Relaxed structures from a DFT study of atomic C adsorbed on Ru(10-15) precovered with 14.8 O per nm²

They can include metastable forms and reference structures, such as a clean host or a free molecule. Learned potentials proposed many of the starting structures, and made any amorphous part.

A slab (CO20Ru80), relaxed in rev-vdW-DF2 with the first 40 atoms held:
101
Lattice="12.5651 0 0 -1.1695 10.7792 0 0 0 22.5" pbc="T T F"
Ru 6.883 0.747 6
Ru 6.591 3.442 6
Ru 6.299 6.136 6
Ru 6.006 8.831 6
Ru 0.308 0.034 6.134
Ru 0.016 2.728 6.134
Ru -0.276 5.423 6.134
Ru -0.569 8.118 6.134
Ru 4.544 1.856 6.804
Ru 4.252 4.551 6.804
Ru 3.96 7.246 6.804
Ru 3.667 9.941 6.804
Ru 10.535 1.143 6.937
Ru 10.242 3.838 6.937
Ru 9.95 6.533 6.937
Ru 9.657 9.227 6.937
Ru 2.498 0.271 7.607
Ru 2.205 2.966 7.607
Ru 1.913 5.661 7.607
Ru 1.621 8.355 7.607
Ru 8.196 2.252 7.741
Ru 7.903 4.947 7.741
Ru 7.611 7.642 7.741
Ru 7.318 10.337 7.741
Ru 0.159 1.381 8.411
Ru -0.134 4.075 8.411
Ru -0.426 6.77 8.411
Ru -0.718 9.465 8.411
Ru 6.149 0.667 8.544
Ru 5.857 3.362 8.544
Ru 5.564 6.057 8.544
Ru 5.272 8.752 8.544
Ru 10.385 2.49 9.214
Ru 10.092 5.185 9.214
Ru 9.8 7.88 9.214
Ru 9.508 10.574 9.214
Ru 3.81 1.777 9.348
Ru 3.518 4.471 9.348
Ru 3.225 7.166 9.348
Ru 2.933 9.861 9.348
Ru 8.331 0.926 9.987
Ru 8.061 3.605 10.008
Ru 7.754 6.289 9.998
Ru 7.479 8.967 10.005
Ru 1.78 0.201 10.101
Ru 1.5 2.879 10.125
Ru 1.19 5.606 10.114
Ru 0.888 8.266 10.124
Ru 5.987 1.998 10.805
Ru 5.689 4.72 10.805
Ru 11.43 6.708 10.901
Ru 5.372 7.401 10.856
Ru 11.121 9.371 10.945
Ru 5.065 10.097 10.853
Ru 12 1.308 10.989
Ru 11.71 3.983 10.953
Ru 3.389 5.828 11.638
Ru 3.959 0.428 11.66
Ru 3.664 3.118 11.72
Ru 3.134 8.522 11.666
Ru 8.766 10.52 11.664
Ru 9.709 2.399 11.775
Ru 9.455 5.105 11.783
Ru 9.163 7.798 11.77
Ru 1.506 1.621 12.415
Ru 1.286 4.143 12.369
Ru 0.645 9.659 12.392
Ru 0.965 6.948 12.458
C 11.356 10.698 12.462
Ru 7.631 0.828 12.594
Ru 7.313 3.519 12.593
Ru 7.071 6.213 12.606
Ru 6.724 8.906 12.588
O 9.574 0.987 13.219
O 9.214 3.697 13.179
Ru 11.652 5.319 13.219
O 2.246 5.639 13.244
O 8.997 6.433 13.205
O 8.695 9.176 13.213
O 2.765 0.369 13.294
Ru 11.977 2.79 13.338
Ru 11.338 8.116 13.302
O 1.969 8.472 13.288
Ru 5.304 1.976 13.402
Ru 5.025 4.597 13.391
Ru 4.704 7.292 13.548
Ru 4.368 10.031 13.56
O 3.74 3.132 13.757
O 7.152 2.134 14.03
O 1.274 2.9 13.979
O 6.867 4.833 14.035
O 6.569 7.529 14.006
O 6.239 10.217 13.997
Ru 10.143 10.422 14.07
O -0.044 6.821 14.207
O 11.712 1.288 14.649
O 4.901 0.624 14.701
O 11.441 4.169 14.661
O 4.353 5.826 14.699
O 4.027 8.597 14.758
O 10.759 8.915 14.925

A slab (CO20Ru80), relaxed in rev-vdW-DF2 with the first 40 atoms held:
101
Lattice="12.5651 0 0 -1.1695 10.7792 0 0 0 22.5" pbc="T T F"
Ru 6.883 0.747 6
Ru 6.591 3.442 6
Ru 6.299 6.136 6
Ru 6.006 8.831 6
Ru 0.308 0.034 6.134
Ru 0.016 2.728 6.134
Ru -0.276 5.423 6.134
Ru -0.569 8.118 6.134
Ru 4.544 1.856 6.804
Ru 4.252 4.551 6.804
Ru 3.96 7.246 6.804
Ru 3.667 9.941 6.804
Ru 10.535 1.143 6.937
Ru 10.242 3.838 6.937
Ru 9.95 6.533 6.937
Ru 9.657 9.227 6.937
Ru 2.498 0.271 7.607
Ru 2.205 2.966 7.607
Ru 1.913 5.661 7.607
Ru 1.621 8.355 7.607
Ru 8.196 2.252 7.741
Ru 7.903 4.947 7.741
Ru 7.611 7.642 7.741
Ru 7.318 10.337 7.741
Ru 0.159 1.381 8.411
Ru -0.134 4.075 8.411
Ru -0.426 6.77 8.411
Ru -0.718 9.465 8.411
Ru 6.149 0.667 8.544
Ru 5.857 3.362 8.544
Ru 5.564 6.057 8.544
Ru 5.272 8.752 8.544
Ru 10.385 2.49 9.214
Ru 10.092 5.185 9.214
Ru 9.8 7.88 9.214
Ru 9.508 10.574 9.214
Ru 3.81 1.777 9.348
Ru 3.518 4.471 9.348
Ru 3.225 7.166 9.348
Ru 2.933 9.861 9.348
Ru 8.36 0.902 10.011
Ru 8.04 3.604 9.988
Ru 7.767 6.301 9.993
Ru 7.441 8.953 9.975
Ru 1.756 0.204 10.145
Ru 1.478 2.868 10.112
Ru 1.211 5.591 10.117
Ru 0.888 8.289 10.116
Ru 5.958 2.027 10.835
Ru 5.689 4.683 10.806
Ru 5.394 7.432 10.811
Ru 5.087 10.068 10.844
Ru 11.695 4.011 10.936
Ru 11.403 6.687 10.941
Ru 11.124 9.392 10.883
Ru 11.985 1.281 10.976
Ru 3.689 3.13 11.634
Ru 4.028 0.436 11.685
Ru 9.681 2.372 11.749
Ru 3.395 5.834 11.713
Ru 3.063 8.531 11.672
Ru 8.799 10.514 11.703
Ru 9.421 5.086 11.777
Ru 9.166 7.816 11.783
Ru 1.268 4.329 12.371
Ru 0.956 6.819 12.397
Ru 0.652 9.668 12.396
Ru 7.615 0.819 12.535
Ru 1.584 1.551 12.466
Ru 7.347 3.509 12.578
Ru 7.012 6.214 12.575
Ru 6.812 8.927 12.598
C 10.949 1.006 12.863
O 2.545 3.123 13.245
O 9.225 3.663 13.184
O 8.889 6.397 13.168
Ru 11.351 8.007 13.229
O 8.737 9.168 13.195
O 2.878 0.313 13.3
Ru 11.692 5.258 13.276
O 1.878 8.335 13.277
Ru 11.935 2.667 13.355
Ru 5.016 4.669 13.394
Ru 4.735 7.306 13.399
Ru 5.304 1.95 13.545
Ru 4.443 10.009 13.536
O 3.454 5.843 13.755
O -0.746 9.731 13.95
O 7.198 2.107 13.979
O 6.867 4.824 14.011
O 0.981 5.545 13.973
O 6.58 7.538 14.021
O 6.333 10.257 13.986
O 0.757 1.681 14.411
O 11.032 6.758 14.483
Ru 11.862 0.426 14.557
O 4.649 3.314 14.698
O 11.392 3.932 14.653
O 4.072 8.545 14.694
O 4.926 0.528 14.751
O 10.895 0.064 15.862

A slab (O20Ru80), relaxed in rev-vdW-DF2 with the first 40 atoms held:
100
Lattice="12.5651 0 0 -1.1695 10.7792 0 0 0 22.5" pbc="T T F"
Ru 6.883 0.747 6
Ru 6.591 3.442 6
Ru 6.299 6.136 6
Ru 6.006 8.831 6
Ru 0.308 0.034 6.134
Ru 0.016 2.728 6.134
Ru -0.276 5.423 6.134
Ru -0.569 8.118 6.134
Ru 4.544 1.856 6.804
Ru 4.252 4.551 6.804
Ru 3.96 7.246 6.804
Ru 3.667 9.941 6.804
Ru 10.535 1.143 6.937
Ru 10.242 3.838 6.937
Ru 9.95 6.533 6.937
Ru 9.657 9.227 6.937
Ru 2.498 0.271 7.607
Ru 2.205 2.966 7.607
Ru 1.913 5.661 7.607
Ru 1.621 8.355 7.607
Ru 8.196 2.252 7.741
Ru 7.903 4.947 7.741
Ru 7.611 7.642 7.741
Ru 7.318 10.337 7.741
Ru 0.159 1.381 8.411
Ru -0.134 4.075 8.411
Ru -0.426 6.77 8.411
Ru -0.718 9.465 8.411
Ru 6.149 0.667 8.544
Ru 5.857 3.362 8.544
Ru 5.564 6.057 8.544
Ru 5.272 8.752 8.544
Ru 10.385 2.49 9.214
Ru 10.092 5.185 9.214
Ru 9.8 7.88 9.214
Ru 9.508 10.574 9.214
Ru 3.81 1.777 9.348
Ru 3.518 4.471 9.348
Ru 3.225 7.166 9.348
Ru 2.933 9.861 9.348
Ru 8.329 0.915 9.992
Ru 8.06 3.603 10.009
Ru 7.754 6.284 9.999
Ru 7.473 8.97 10.007
Ru 1.761 0.197 10.099
Ru 1.5 2.881 10.117
Ru 1.188 5.602 10.116
Ru 0.891 8.252 10.113
Ru 5.988 1.994 10.802
Ru 5.683 4.718 10.809
Ru 11.971 1.286 10.924
Ru 11.709 4 10.936
Ru 11.422 6.7 10.899
Ru 5.361 7.396 10.856
Ru 5.06 10.094 10.854
Ru 11.086 9.423 10.955
Ru 3.954 0.428 11.643
Ru 3.385 5.822 11.642
Ru 3.663 3.116 11.714
Ru 3.111 8.518 11.684
Ru 8.812 10.501 11.664
Ru 9.71 2.39 11.773
Ru 9.456 5.096 11.793
Ru 9.17 7.799 11.768
Ru 0.662 9.615 12.33
Ru 1.5 1.608 12.366
Ru 1.273 4.124 12.374
Ru 0.955 6.939 12.455
Ru 7.624 0.811 12.597
Ru 7.307 3.512 12.59
Ru 7.071 6.211 12.607
Ru 6.689 8.899 12.588
O 2.703 0.333 13.232
O 9.573 0.944 13.209
O 9.202 3.681 13.179
Ru 11.641 5.269 13.234
O 2.232 5.626 13.242
O 8.997 6.432 13.205
O 8.627 9.158 13.227
Ru 11.98 2.701 13.25
Ru 11.331 8.159 13.262
O 1.947 8.443 13.316
Ru 5.293 1.968 13.396
Ru 5.021 4.59 13.391
Ru 4.689 7.283 13.549
Ru 4.346 10.026 13.561
O 3.734 3.13 13.754
O 7.142 2.125 14.025
O 1.266 2.846 13.955
O 6.864 4.827 14.032
O 6.555 7.517 14.006
O 6.215 10.21 14.003
Ru 10.033 10.303 14.089
O -0.085 6.81 14.177
O 11.731 1.149 14.523
O 11.441 4.094 14.63
O 4.854 0.617 14.684
O 4.344 5.82 14.7
O 4.01 8.589 14.758
O 10.727 8.845 14.929
